Relaxed structures: GaAs0.4375Sb0.5625/AlAs0.75Sb0.25 on InP(001)

Each layer is strained to the substrate's lattice, and an alloy is one quasirandom cell.

A superlattice of the two layers (Al24As27Ga24Sb21), relaxed in r2SCAN:
96
Lattice="8.3226 0 0 0 8.3226 0 0 0 34.8605" pbc="T T T"
Ga 8.31 4.158 0.541
Ga 0.088 0.012 0.679
Ga 4.182 4.023 0.66
Ga 4.054 0.117 0.798
Sb 2.047 4.133 2.131
Sb 6.269 0.041 2.22
As 2.034 0.055 2.19
Sb 6.284 4.115 2.2
Ga 2.074 6.336 3.555
Ga 1.976 2.017 3.68
Ga 6.239 6.238 3.719
Ga 6.37 2.079 3.844
As 0.072 2.066 5.23
Sb 4.116 2.072 5.213
Sb 0.056 6.249 5.202
Sb 4.096 6.254 5.206
Ga 0.1 0.095 6.689
Ga 0.113 4.058 6.674
Ga 4.051 0.002 6.789
Ga 4.038 4.16 6.774
As 2.043 0.026 8.196
Sb 6.269 0.028 8.185
As 2.043 4.132 8.197
Sb 6.268 4.134 8.186
Ga 1.993 6.241 9.529
Ga 2.07 2.079 9.614
Ga 6.363 6.253 9.702
Ga 6.243 2.069 9.787
As 0.047 2.072 11.064
As 4.109 2.063 11.062
Sb 4.127 6.248 11.077
As 0.068 6.255 11.066
Ga 0.046 4.16 12.401
Ga 0.095 0.008 12.461
Ga 4.134 4.04 12.5
Ga 4.054 0.109 12.558
As 2.043 0.044 13.973
Sb 6.266 0.033 13.982
Sb 2.056 4.137 14.045
Sb 6.281 4.123 13.98
Ga 2.077 6.38 15.412
Ga 1.984 1.96 15.519
Ga 6.238 6.24 15.495
Ga 6.361 2.076 15.604
As 0.039 2.027 17.028
Sb 4.146 2.037 17.025
Sb 0.025 6.278 17.02
Sb 4.13 6.291 17.028
Al 0.114 4.037 18.424
Al 8.317 0.108 18.562
Al 4.029 4.159 18.55
Al 4.18 0.009 18.689
Sb 6.277 4.135 19.947
As 2.044 0.036 19.959
As 6.291 0.048 20.021
As 2.027 4.121 19.962
Al 1.967 6.246 21.257
Al 2.067 2.072 21.376
Al 6.384 6.335 21.403
Al 6.253 2.01 21.517
As 0.055 2.071 22.821
As 4.105 2.066 22.8
Sb 4.122 6.249 22.762
As 0.072 6.256 22.82
Al 0.121 0.007 24.197
Al 4.048 4.065 24.242
Al 0.109 4.157 24.182
Al 4.036 0.089 24.258
As 2.063 0.014 25.699
Sb 6.253 0.012 25.684
As 2.063 4.149 25.695
Sb 6.253 4.148 25.681
Al 2.065 2.07 27.077
Al 2.079 6.255 27.06
Al 6.253 2.082 27.276
Al 6.237 6.239 27.254
As 0.06 2.07 28.525
As 4.1 2.07 28.522
As 0.057 6.254 28.518
As 4.098 6.254 28.52
Al 0.113 4.152 29.848
Al 0.038 0.011 29.898
Al 4.122 0 29.912
Al 4.038 4.163 29.861
As 6.252 0.02 31.23
As 2.07 0.01 31.303
As 2.066 4.147 31.327
Sb 6.246 4.155 31.308
Al 2.004 6.251 32.642
Al 2.072 2.064 32.699
Al 6.337 6.385 32.709
Al 6.243 1.951 32.765
As 0.017 2.038 34.087
As 4.137 2.021 34.094
As 0.03 6.292 34.101
Sb 4.15 6.277 34.169
